Relaxed point defects in CdZn2S3 (Cc)

Each is one defect in a periodic cell, named by the atoms that it adds and removes. Nearby atoms may have rearranged, and its site needn't be the most stable one. Unless it was free, the lattice is the bulk crystal's, which may come from another functional.

W in place of one Cd atom (Cd7S24WZn16, charge -1, atomic moments summing to 2.6 μB), relaxed in HSE06:
48
Lattice="-5.607 5.9019 6.3856 -5.607 -5.9019 6.3856 7.9663 5.9019 6.3942" pbc="T T T"
S 0.017 1.171 2.226
Cd -1.085 -0.948 3.083
S -0.98 3.056 5.534
S -4.482 -2.862 5.586
S -1.069 -1.136 5.622
S -4.575 0.898 5.563
S 2.38 4.792 5.705
S -4.378 4.551 5.878
W -5.259 -5.117 6.179
Zn -5.622 -1.012 6.413
Cd -2.176 1.002 6.396
Zn 1.199 2.89 6.385
Zn -2.161 4.887 6.443
Zn 4.622 4.988 6.412
S -2.139 -3.086 8.731
S 1.281 2.797 8.745
S -5.695 -0.963 8.758
S -5.516 2.804 8.806
S -2.279 4.939 8.786
S 4.458 4.987 8.759
S -2.11 1.116 8.918
S 1.242 7.011 8.904
Zn -6.777 -2.906 9.533
Zn -3.412 6.894 9.472
Cd -3.302 -1.011 9.571
Zn -6.717 0.969 9.61
Zn -3.297 2.994 9.609
Zn 3.469 2.999 9.633
Cd 0.114 4.859 9.597
Zn 3.482 6.964 9.598
Zn 0.13 0.978 9.713
S -3.463 6.848 11.854
S 0.147 9.004 11.937
S -6.81 0.939 11.95
S -3.204 3.076 11.964
S 0.149 0.991 12.056
S 0.124 4.786 12.108
Zn -4.461 4.9 12.743
Cd -1.08 6.922 12.695
Cd -4.415 1.017 12.764
Zn -7.882 2.872 12.755
Zn -0.997 2.873 12.882
Zn 2.289 8.64 12.852
S -4.597 4.942 15.079
S -1.055 2.998 15.237
S -0.919 7.095 15.2
Zn -5.54 3.005 15.963
Cd -2.324 5.229 16.2

Fe in place of one Zn atom (Cd8FeS24Zn15, atomic moments summing to 3.7 μB), relaxed in r2SCAN:
48
Lattice="-5.607 5.9019 6.3856 -5.607 -5.9019 6.3856 7.9663 5.9019 6.3942" pbc="T T T"
S 0.068 1.115 2.509
Cd -1.109 -1.026 3.171
S -4.385 -2.787 5.546
S -4.597 0.955 5.538
S -1.005 3.102 5.563
S -1.032 -1.117 5.7
S -4.426 4.789 5.707
S 2.354 4.784 5.698
Fe -5.618 -0.981 6.405
Cd -2.2 1.027 6.369
Zn -5.597 2.901 6.398
Zn 1.188 2.901 6.407
Zn -2.209 4.918 6.406
Zn 4.573 4.915 6.395
S 4.459 4.94 8.738
S -2.122 -3.098 8.757
S -5.742 -0.959 8.751
S -5.515 2.801 8.75
S 1.266 2.803 8.759
S -2.322 4.939 8.753
S -2.152 1.118 8.898
S 1.24 7.016 8.901
Zn -6.713 -2.907 9.598
Cd -3.328 -1.022 9.557
Zn -6.727 0.986 9.604
Zn 0.063 0.974 9.595
Zn -3.324 3.004 9.595
Zn 3.463 3.005 9.591
Cd 0.074 4.877 9.581
Zn -3.327 6.883 9.597
Zn 3.457 6.883 9.591
S -6.82 0.96 11.944
S -0.031 0.956 11.939
S -3.226 3.098 11.948
S -3.433 6.865 11.94
S 0.174 8.997 11.947
S 0.126 4.777 12.117
Cd -4.418 1.023 12.76
Cd 2.371 1.036 12.758
Zn -7.807 2.899 12.789
Zn -1.039 2.882 12.795
Zn -4.429 4.922 12.788
Cd -1.036 6.928 12.764
S -0.941 2.802 15.148
S -4.54 4.938 15.132
S -0.973 7.019 15.292
Zn -5.533 3.002 15.98
Cd -2.14 4.877 15.958

Fe in place of one Zn atom (Cd8FeS24Zn15, charge +2, atomic moments summing to 3.7 μB), loosely relaxed in r2SCAN:
48
Lattice="-5.607 5.9019 6.3856 -5.607 -5.9019 6.3856 7.9663 5.9019 6.3942" pbc="T T T"
S 0.075 1.118 2.51
Cd -1.104 -1.021 3.164
S -1.01 3.101 5.545
S -4.423 -2.764 5.572
S -4.635 0.919 5.563
S -1.034 -1.114 5.695
S -4.418 4.772 5.709
S 2.337 4.792 5.707
Fe -5.619 -0.985 6.407
Cd -2.177 1.025 6.376
Zn -5.616 2.919 6.422
Zn 1.187 2.897 6.399
Zn -2.198 4.919 6.4
Zn 4.566 4.914 6.38
S -5.731 -0.961 8.704
S -2.315 4.94 8.748
S 4.459 4.933 8.735
S -2.124 -3.097 8.754
S -5.502 2.808 8.757
S 1.26 2.802 8.759
S -2.155 1.123 8.898
S 1.238 7.022 8.911
Zn -6.729 -2.936 9.592
Cd -3.291 -1.021 9.571
Zn -6.732 1.028 9.591
Zn 0.066 0.969 9.584
Zn -3.307 3.011 9.602
Zn 3.449 3.011 9.561
Cd 0.081 4.88 9.551
Zn -3.314 6.881 9.591
Zn 3.451 6.86 9.561
S -6.825 0.963 11.926
S -0.035 0.957 11.932
S -3.425 6.864 11.935
S 0.172 8.997 11.95
S -3.208 3.11 11.954
S 0.174 4.779 12.138
Cd -4.418 1.041 12.761
Cd 2.356 0.993 12.768
Zn -1.046 2.847 12.819
Zn -7.77 2.905 12.802
Zn -4.419 4.926 12.786
Cd -1.048 6.961 12.789
S -4.551 4.937 15.125
S -0.953 2.797 15.164
S -0.984 7.016 15.318
Zn -5.534 3.009 15.981
Cd -2.161 4.871 15.962

Fe in place of one Zn atom (Cd8FeS24Zn15, charge +4, atomic moments summing to 3.7 μB), relaxed in r2SCAN:
48
Lattice="-5.607 5.9019 6.3856 -5.607 -5.9019 6.3856 7.9663 5.9019 6.3942" pbc="T T T"
S 0.083 1.109 2.515
Cd -1.106 -1.019 3.186
S -1.013 3.098 5.536
S -4.434 -2.764 5.58
S -4.644 0.926 5.575
S -1.041 -1.113 5.718
S -4.421 4.768 5.704
S 2.335 4.789 5.721
Fe -5.62 -0.983 6.405
Cd -2.189 1.033 6.386
Zn -5.628 2.933 6.424
Zn 1.182 2.89 6.389
Zn -2.193 4.92 6.38
Zn 4.56 4.92 6.395
S -5.727 -0.963 8.687
S -2.317 4.932 8.733
S -2.122 -3.097 8.768
S -5.501 2.819 8.763
S 1.258 2.8 8.751
S 4.459 4.933 8.754
S -2.149 1.122 8.911
S 1.242 7.03 8.902
Cd 0.086 4.885 9.531
Zn -6.724 -2.947 9.583
Cd -3.291 -1.02 9.583
Zn -6.723 1.038 9.584
Zn 0.074 0.967 9.586
Zn -3.303 3.012 9.599
Zn 3.442 3.009 9.557
Zn -3.3 6.865 9.58
Zn 3.452 6.865 9.563
S -6.832 0.971 11.921
S -0.035 0.954 11.937
S -3.424 6.858 11.932
S -3.208 3.118 11.956
S 0.165 9 11.959
S 0.19 4.773 12.127
Cd -4.423 1.046 12.75
Cd 2.356 0.98 12.769
Zn -1.046 2.841 12.814
Zn -7.774 2.902 12.82
Zn -4.419 4.929 12.78
Cd -1.043 6.954 12.781
S -4.554 4.933 15.131
S -0.95 2.803 15.159
S -0.979 7.016 15.314
Cd -2.157 4.874 15.947
Zn -5.535 3.008 15.988

Fe in place of one Zn atom (Cd8FeS24Zn15, charge -2, atomic moments summing to 2.2 μB), relaxed in r2SCAN:
48
Lattice="-5.607 5.9019 6.3856 -5.607 -5.9019 6.3856 7.9663 5.9019 6.3942" pbc="T T T"
S 0.07 1.149 2.533
Cd -1.067 -1.001 3.15
S -4.6 0.961 5.534
S -1.003 3.114 5.526
S -4.41 -2.801 5.565
S -1.049 -1.125 5.699
S -4.428 4.78 5.696
S 2.364 4.77 5.709
Cd -5.595 -4.893 6.416
Zn -5.601 -0.964 6.425
Cd -2.183 1.06 6.358
Zn -5.589 2.894 6.396
Zn 1.137 2.903 6.409
Zn -2.2 4.886 6.396
Zn 4.578 4.92 6.41
S -5.747 -0.969 8.741
S -5.499 2.79 8.744
S -2.318 4.932 8.746
S -2.127 -3.099 8.762
S 1.278 2.8 8.767
S 4.466 4.939 8.752
S -2.138 1.122 8.901
S 1.241 7.033 8.9
Fe -6.699 -2.89 9.584
Cd -3.366 -1.01 9.552
Zn -6.711 0.963 9.579
Zn 0.073 0.978 9.605
Zn -3.318 3.001 9.597
Zn 3.47 3.015 9.613
Cd 0.079 4.883 9.579
Zn -3.347 6.865 9.585
Zn 3.476 6.913 9.574
S -6.834 0.962 11.938
S -0.033 0.96 11.943
S -3.442 6.864 11.945
S -3.228 3.103 11.951
S 0.174 8.999 11.955
S 0.143 4.776 12.101
Cd -4.427 1.013 12.75
Zn -7.827 2.898 12.794
Zn -1.039 2.892 12.835
Zn -4.446 4.922 12.786
Cd -1.039 6.916 12.771
S -0.899 2.789 15.15
S -4.542 4.938 15.136
S -0.975 7.03 15.3
Cd -2.114 4.84 15.931
Zn -5.551 3.008 15.987

Fe in place of one Zn atom (Cd8FeS24Zn15, charge -1, atomic moments summing to 2.8 μB), relaxed in r2SCAN:
48
Lattice="-5.607 5.9019 6.3856 -5.607 -5.9019 6.3856 7.9663 5.9019 6.3942" pbc="T T T"
S 0.063 1.137 2.532
Cd -1.072 -1.001 3.161
S -4.597 0.967 5.534
S -1.002 3.116 5.548
S -4.406 -2.801 5.571
S -1.048 -1.118 5.705
S -4.428 4.785 5.694
S 2.363 4.777 5.707
Cd -5.591 -4.885 6.418
Zn -5.603 -0.96 6.426
Cd -2.185 1.065 6.356
Zn -5.588 2.898 6.394
Zn 1.148 2.903 6.408
Zn -2.202 4.892 6.403
Zn 4.579 4.927 6.403
S -5.735 -0.973 8.741
S -5.512 2.796 8.745
S 4.473 4.933 8.747
S -2.126 -3.098 8.765
S 1.28 2.802 8.769
S -2.314 4.931 8.753
S -2.144 1.118 8.9
S 1.237 7.019 8.896
Fe -6.719 -2.897 9.598
Cd -3.364 -1.017 9.551
Zn -6.711 0.954 9.575
Zn 0.069 0.976 9.601
Zn -3.323 3 9.59
Zn 3.472 3.014 9.616
Cd 0.078 4.874 9.578
Zn -3.352 6.866 9.583
Zn 3.471 6.905 9.572
S -6.827 0.962 11.935
S -0.026 0.969 11.941
S -3.232 3.099 11.945
S -3.429 6.867 11.946
S 0.17 8.995 11.953
S 0.139 4.78 12.096
Cd -4.426 1.015 12.749
Zn -7.818 2.897 12.795
Zn -1.042 2.896 12.828
Zn -4.44 4.925 12.784
Cd -1.033 6.918 12.772
S -0.922 2.79 15.146
S -4.536 4.937 15.134
S -0.976 7.029 15.297
Cd -2.111 4.841 15.934
Zn -5.541 3.003 15.98

Fe in place of one Zn atom (Cd8FeS24Zn15, charge +1, atomic moments summing to 4.5 μB), relaxed in r2SCAN:
48
Lattice="-5.607 5.9019 6.3856 -5.607 -5.9019 6.3856 7.9663 5.9019 6.3942" pbc="T T T"
S 0.077 1.118 2.504
Cd -1.103 -1.021 3.164
S -1.007 3.105 5.544
S -4.422 -2.764 5.571
S -4.632 0.917 5.563
S -1.038 -1.117 5.69
S -4.418 4.772 5.706
S 2.337 4.789 5.705
Fe -5.621 -0.985 6.41
Cd -2.174 1.025 6.374
Zn -5.617 2.918 6.419
Zn 1.188 2.894 6.401
Zn -2.205 4.917 6.409
Zn 4.559 4.917 6.391
S -5.725 -0.957 8.716
S 4.459 4.935 8.743
S -2.121 -3.099 8.75
S -5.499 2.808 8.753
S 1.264 2.802 8.759
S -2.318 4.942 8.755
S -2.155 1.122 8.891
S 1.241 7.021 8.905
Cd 0.078 4.881 9.542
Zn -6.725 -2.932 9.591
Cd -3.285 -1.022 9.573
Zn -6.734 1.028 9.598
Zn 0.06 0.971 9.588
Zn -3.309 3.01 9.604
Zn 3.452 3.008 9.564
Zn -3.32 6.884 9.598
Zn 3.449 6.867 9.566
S -6.822 0.958 11.931
S -0.031 0.953 11.932
S -3.424 6.857 11.939
S 0.173 9.003 11.948
S -3.206 3.114 11.955
S 0.169 4.779 12.124
Cd -4.416 1.039 12.758
Cd 2.353 0.99 12.77
Zn -1.041 2.849 12.813
Zn -7.777 2.902 12.799
Zn -4.43 4.924 12.792
Cd -1.048 6.962 12.781
S -4.55 4.939 15.13
S -0.948 2.803 15.159
S -0.979 7.014 15.307
Zn -5.534 3.007 15.98
Cd -2.164 4.874 15.962

Fe in place of one Zn atom (Cd8FeS24Zn15, charge +3, atomic moments summing to 4.5 μB), loosely relaxed in r2SCAN:
48
Lattice="-5.607 5.9019 6.3856 -5.607 -5.9019 6.3856 7.9663 5.9019 6.3942" pbc="T T T"
S 0.074 1.115 2.517
Cd -1.103 -1.021 3.175
S -1.011 3.1 5.542
S -4.422 -2.769 5.573
S -4.628 0.925 5.561
S -1.037 -1.111 5.71
S -4.423 4.777 5.711
S 2.337 4.792 5.721
Fe -5.618 -0.983 6.405
Cd -2.179 1.033 6.388
Zn -5.612 2.918 6.412
Zn 1.186 2.897 6.399
Zn -2.194 4.919 6.386
Zn 4.567 4.914 6.382
S -5.733 -0.96 8.699
S -2.322 4.937 8.738
S 4.462 4.933 8.739
S -2.122 -3.098 8.758
S -5.505 2.813 8.756
S 1.261 2.8 8.758
S -2.153 1.118 8.914
S 1.238 7.02 8.91
Cd 0.08 4.878 9.548
Zn -6.729 -2.934 9.588
Cd -3.295 -1.026 9.583
Zn -6.727 1.03 9.582
Zn 0.073 0.973 9.582
Zn -3.305 3.009 9.597
Zn 3.45 3.013 9.566
Zn -3.306 6.876 9.58
Zn 3.454 6.861 9.562
S -6.832 0.968 11.92
S -0.036 0.955 11.935
S -3.43 6.861 11.933
S -3.208 3.11 11.956
S 0.174 9 11.952
S 0.174 4.782 12.141
Cd -4.423 1.04 12.759
Cd 2.356 0.997 12.769
Zn -7.775 2.903 12.804
Zn -1.042 2.85 12.816
Zn -4.417 4.924 12.775
Cd -1.048 6.963 12.785
S -4.554 4.934 15.128
S -0.955 2.799 15.165
S -0.985 7.015 15.32
Zn -5.534 3 15.978
Cd -2.159 4.872 15.953

Fe in place of one Zn atom (Cd8FeS24Zn15, charge +1, atomic moments summing to 4.5 μB), relaxed in HSE06:
48
Lattice="-5.607 5.9019 6.3856 -5.607 -5.9019 6.3856 7.9663 5.9019 6.3942" pbc="T T T"
S 0.072 1.11 2.5
Cd -1.098 -1.021 3.17
S -1.018 3.096 5.548
S -4.435 -2.766 5.574
S -4.621 0.915 5.566
S -1.045 -1.112 5.686
S -4.43 4.78 5.699
S 2.334 4.796 5.697
Fe -5.619 -0.981 6.407
Cd -2.176 1.02 6.379
Zn -5.623 2.918 6.418
Zn 1.183 2.896 6.396
Zn -2.213 4.921 6.406
Zn 4.558 4.92 6.393
S -5.711 -0.961 8.705
S 4.477 4.934 8.746
S -2.125 -3.095 8.757
S -5.506 2.81 8.756
S 1.258 2.808 8.757
S -2.301 4.941 8.755
S -2.161 1.114 8.887
S 1.236 7.017 8.899
Cd 0.085 4.882 9.546
Zn -6.725 -2.935 9.594
Cd -3.283 -1.023 9.574
Zn -6.736 1.023 9.597
Zn 0.058 0.974 9.588
Zn -3.307 3.009 9.601
Zn 3.449 3.01 9.561
Zn -3.318 6.878 9.598
Zn 3.45 6.864 9.562
S -6.815 0.965 11.935
S -0.022 0.959 11.937
S -3.41 6.86 11.943
S -3.213 3.104 11.954
S 0.165 8.994 11.951
S 0.178 4.788 12.121
Cd -4.419 1.037 12.761
Cd 2.352 0.991 12.774
Zn -7.785 2.906 12.804
Zn -1.043 2.857 12.813
Zn -4.431 4.922 12.789
Cd -1.044 6.958 12.785
S -4.534 4.94 15.132
S -0.95 2.807 15.161
S -0.985 7.009 15.301
Zn -5.534 3.01 15.981
Cd -2.159 4.873 15.963

Fe in place of one Zn atom (Cd8FeS24Zn15, atomic moments summing to 3.7 μB), relaxed in HSE06:
48
Lattice="-5.607 5.9019 6.3856 -5.607 -5.9019 6.3856 7.9663 5.9019 6.3942" pbc="T T T"
S 0.051 1.122 2.501
Cd -1.099 -1.024 3.174
S -4.394 -2.801 5.549
S -4.57 0.973 5.535
S -1.018 3.101 5.573
S -1.048 -1.12 5.694
S -4.443 4.786 5.699
S 2.348 4.78 5.698
Cd -5.589 -4.869 6.368
Fe -5.616 -0.97 6.402
Cd -2.195 1.023 6.373
Zn -5.603 2.895 6.401
Zn 1.179 2.897 6.41
Zn -2.222 4.927 6.4
Zn 4.572 4.924 6.393
S -2.304 4.941 8.749
S 4.483 4.94 8.74
S -2.129 -3.1 8.759
S -5.716 -0.961 8.765
S -5.521 2.797 8.757
S 1.267 2.802 8.765
S -2.163 1.115 8.892
S 1.231 7.016 8.899
Zn -6.721 -2.898 9.606
Cd -3.32 -1.026 9.564
Zn -6.733 0.979 9.603
Zn 0.059 0.972 9.592
Zn -3.323 3.009 9.594
Zn 3.468 3.008 9.593
Cd 0.082 4.876 9.58
Zn -3.335 6.877 9.592
Zn 3.456 6.877 9.588
S -6.8 0.963 11.947
S -0.012 0.966 11.941
S -3.413 6.869 11.942
S -3.242 3.094 11.951
S 0.166 8.996 11.951
S 0.113 4.778 12.099
Cd -4.414 1.015 12.767
Zn -7.815 2.893 12.789
Zn -1.048 2.885 12.791
Zn -4.436 4.928 12.784
Cd -1.028 6.928 12.763
S -0.947 2.798 15.145
S -4.515 4.939 15.133
S -0.983 7.019 15.28
Zn -5.536 3.009 15.982
Cd -2.128 4.874 15.961

Fe in place of one Zn atom (Cd8FeS24Zn15, charge -1, atomic moments summing to 2.8 μB), relaxed in HSE06:
48
Lattice="-5.607 5.9019 6.3856 -5.607 -5.9019 6.3856 7.9663 5.9019 6.3942" pbc="T T T"
S 0.049 1.114 2.507
Cd -1.104 -1.026 3.185
S -4.6 0.968 5.543
S -4.398 -2.801 5.557
S -1.013 3.088 5.581
S -1.05 -1.11 5.707
S -4.444 4.805 5.696
S 2.362 4.785 5.706
Cd -5.585 -4.837 6.361
Fe -5.609 -0.975 6.4
Cd -2.249 1.025 6.363
Zn -5.582 2.881 6.375
Zn 1.183 2.902 6.415
Zn -2.222 4.921 6.394
Zn 4.581 4.916 6.41
S -5.526 2.806 8.749
S -2.322 4.942 8.743
S -2.126 -3.085 8.755
S -5.716 -0.964 8.751
S 1.279 2.811 8.764
S 4.472 4.944 8.754
S -2.153 1.105 8.895
S 1.239 7.005 8.898
Zn -6.701 -2.867 9.6
Cd -3.361 -1.022 9.56
Zn -6.709 0.945 9.593
Zn 0.068 0.985 9.599
Zn -3.33 2.997 9.584
Zn 3.487 2.994 9.635
Cd 0.068 4.872 9.608
Zn -3.337 6.891 9.588
Zn 3.469 6.9 9.628
S -6.803 0.958 11.948
S -0.024 0.961 11.946
S -3.25 3.085 11.944
S -3.423 6.868 11.94
S 0.165 8.989 11.951
S 0.134 4.776 12.089
Cd -1.009 6.886 12.744
Cd -4.421 1.008 12.77
Zn -7.847 2.89 12.768
Zn -1.034 2.924 12.772
Zn -4.44 4.924 12.783
S -0.938 2.81 15.134
S -4.52 4.938 15.136
S -0.964 7.014 15.268
Zn -5.535 2.997 15.982
Cd -2.116 4.88 15.956

Fe in place of one Zn atom (Cd8FeS24Zn15, charge +2, atomic moments summing to 3.8 μB), loosely relaxed in HSE06:
48
Lattice="-5.607 5.9019 6.3856 -5.607 -5.9019 6.3856 7.9663 5.9019 6.3942" pbc="T T T"
S 0.073 1.105 2.507
Cd -1.098 -1.023 3.17
Zn -1.119 2.959 3.208
S -1.02 3.091 5.547
S -4.429 -2.78 5.574
S -4.62 0.93 5.564
S -1.039 -1.106 5.693
S -4.426 4.784 5.703
S 2.333 4.802 5.705
Fe -5.617 -0.982 6.401
Cd -2.175 1.023 6.382
Zn -5.623 2.928 6.42
Zn 1.184 2.9 6.392
Zn -2.2 4.919 6.399
Zn 4.566 4.918 6.381
S -5.714 -0.965 8.707
S 4.477 4.931 8.737
S -2.128 -3.09 8.76
S -5.507 2.813 8.759
S 1.253 2.81 8.753
S -2.305 4.937 8.75
S -2.161 1.111 8.894
S 1.231 7.016 8.903
Cd 0.084 4.881 9.548
Cd -3.286 -1.023 9.579
Zn -6.733 1.026 9.592
Zn 0.065 0.975 9.581
Zn -3.305 3.006 9.6
Zn 3.444 3.014 9.557
Zn -3.309 6.877 9.591
Zn 3.452 6.857 9.554
S -6.821 0.968 11.93
S -0.025 0.96 11.934
S -3.414 6.864 11.939
S -3.213 3.098 11.954
S 0.163 8.99 11.952
S 0.167 4.791 12.126
Cd -4.422 1.039 12.764
Cd 2.353 0.99 12.775
Zn -7.776 2.911 12.807
Zn -1.046 2.852 12.818
Zn -4.417 4.922 12.782
Cd -1.048 6.963 12.795
S -4.54 4.938 15.127
S -0.956 2.803 15.168
S -0.992 7.01 15.316
Zn -5.535 3.009 15.981
Cd -2.158 4.87 15.963

Fe in place of one Zn atom (Cd8FeS24Zn15, charge +3, atomic moments summing to 4.5 μB), loosely relaxed in HSE06:
48
Lattice="-5.607 5.9019 6.3856 -5.607 -5.9019 6.3856 7.9663 5.9019 6.3942" pbc="T T T"
S 0.072 1.1 2.515
Cd -1.099 -1.024 3.18
S -1.021 3.086 5.543
S -4.428 -2.785 5.576
S -4.617 0.936 5.563
S -1.039 -1.103 5.708
S -4.431 4.791 5.705
S 2.333 4.802 5.719
Fe -5.616 -0.981 6.4
Cd -2.18 1.03 6.393
Zn -5.62 2.928 6.41
Zn 1.182 2.902 6.393
Zn -2.193 4.92 6.383
Zn 4.568 4.918 6.384
S -5.714 -0.965 8.704
S -2.312 4.934 8.738
S 4.478 4.93 8.742
S -2.126 -3.09 8.764
S -5.509 2.822 8.759
S 1.253 2.809 8.753
S -2.159 1.105 8.91
S 1.231 7.012 8.903
Cd 0.082 4.878 9.547
Zn -6.726 -2.941 9.587
Cd -3.292 -1.028 9.591
Zn -6.727 1.027 9.579
Zn 0.072 0.979 9.58
Zn -3.302 3.005 9.594
Zn 3.444 3.015 9.563
Zn -3.301 6.873 9.581
Zn 3.456 6.858 9.556
S -6.826 0.972 11.922
S -0.027 0.959 11.938
S -3.418 6.865 11.938
S -3.214 3.095 11.956
S 0.164 8.992 11.954
S 0.167 4.795 12.127
Cd -4.428 1.037 12.763
Cd 2.352 0.995 12.776
Zn -7.78 2.907 12.808
Zn -1.042 2.858 12.814
Zn -4.411 4.92 12.77
Cd -1.048 6.963 12.791
S -4.543 4.936 15.129
S -0.959 2.805 15.168
S -0.994 7.01 15.319
Zn -5.534 3 15.979
Cd -2.157 4.871 15.954
